Relaxed structures: Fd-3m SrPd2(111) on Pm-3m ZrIr3(111)

1 cell of SrPd2(111) on 1 of ZrIr3(111), with [01-1] along [10-1]; the film is strained by +0.7% and +0.7% in the plane and −0.4% along its normal. The learned potential PET-MAD placed the film on the substrate, for up to three pairs of terminations. DFT then relaxed up to 6 Å on each side of the interface, with the rest of the substrate held and the rest of the film rigid, and the same atoms of each slab alone.

The strained slab of Fd-3m SrPd2(111) alone (12 Pd and 6 Sr atoms), relaxed in r2SCAN+rVV10:
18
Lattice="5.5759 0 0 -2.7879 4.8288 0 0 0 25.92" pbc="T T F"
Pd 0.004 3.206 6.614
Sr 2.786 1.593 6.861
Pd -0.001 1.582 8.745
Pd -1.405 4.018 8.746
Pd 1.407 4.02 8.746
Sr 2.785 1.599 10.363
Pd 2.786 4.818 10.979
Sr 0 3.206 11.486
Pd 1.394 0.793 13.202
Pd 4.182 0.794 13.202
Pd 2.793 3.208 13.205
Sr 0.002 3.204 14.887
Pd 2.789 1.599 15.445
Sr 2.788 4.816 15.944
Pd -1.383 2.409 17.676
Pd 1.38 2.409 17.678
Pd 0.001 4.803 17.676
Sr 2.787 4.817 19.276

The interface (18 Ir, 12 Pd, 6 Sr and 6 Zr atoms), relaxed in r2SCAN+rVV10:
42
Lattice="5.5759 0 0 -2.7879 4.8288 0 0 0 38.4" pbc="T T F"
Ir 0.003 1.609 6.587
Zr 2.792 1.608 6.583
Ir -1.395 4.023 6.586
Ir 1.392 4.019 6.587
Ir 1.399 0.811 8.798
Ir 4.178 0.807 8.798
Zr -0.005 3.222 8.783
Ir 2.787 3.213 8.798
Zr 0 0 11.079
Ir 2.788 0 11.079
Ir -1.394 2.414 11.079
Ir 1.394 2.414 11.079
Ir 0.004 1.597 13.348
Ir -1.398 4.026 13.35
Ir 1.407 4.026 13.348
Zr 2.791 1.607 13.375
Zr 0.008 3.213 15.552
Ir 1.379 0.785 15.659
Ir 4.203 0.791 15.661
Ir 2.796 3.24 15.659
Ir -1.325 2.444 17.816
Ir 1.345 2.44 17.81
Ir 0.006 4.75 17.815
Zr -2.783 4.824 18.034
Sr 2.795 1.599 20.088
Pd 0.006 1.615 20.531
Pd -1.397 4.03 20.566
Pd 1.41 4.03 20.558
Pd 0.013 0.07 22.938
Sr 2.803 1.698 22.927
Sr 0.014 3.296 23.512
Pd 1.402 0.883 25.319
Pd 4.19 0.884 25.32
Pd 2.801 3.298 25.323
Sr 0.013 3.294 27.011
Pd 2.798 1.687 27.535
Sr 0.011 0.076 28.134
Pd 2.799 0.086 29.738
Pd -1.391 2.488 29.739
Pd 1.411 2.489 29.742
Sr 0.012 0.075 31.624
Pd 0.005 3.301 31.871

The strained slab of Fd-3m SrPd2(111) alone (12 Pd and 6 Sr atoms), relaxed in r2SCAN+rVV10:
18
Lattice="5.5759 0 0 -2.7879 4.8288 0 0 0 25.92" pbc="T T F"
Sr 2.792 1.681 6.626
Pd 0.005 1.687 8.242
Pd -1.38 4.09 8.236
Pd 1.394 4.092 8.242
Sr 2.797 1.679 9.977
Pd 0.01 0.069 10.47
Sr 0.011 3.287 11.033
Pd 1.405 0.873 12.72
Pd 4.193 0.874 12.72
Pd 2.804 3.288 12.723
Sr 0.016 3.284 14.412
Pd 2.8 1.677 14.935
Sr 0.014 0.066 15.534
Pd 2.802 0.077 17.139
Pd -1.388 2.478 17.139
Pd 1.414 2.479 17.143
Sr 0.015 0.066 19.024
Pd 0.008 3.291 19.272
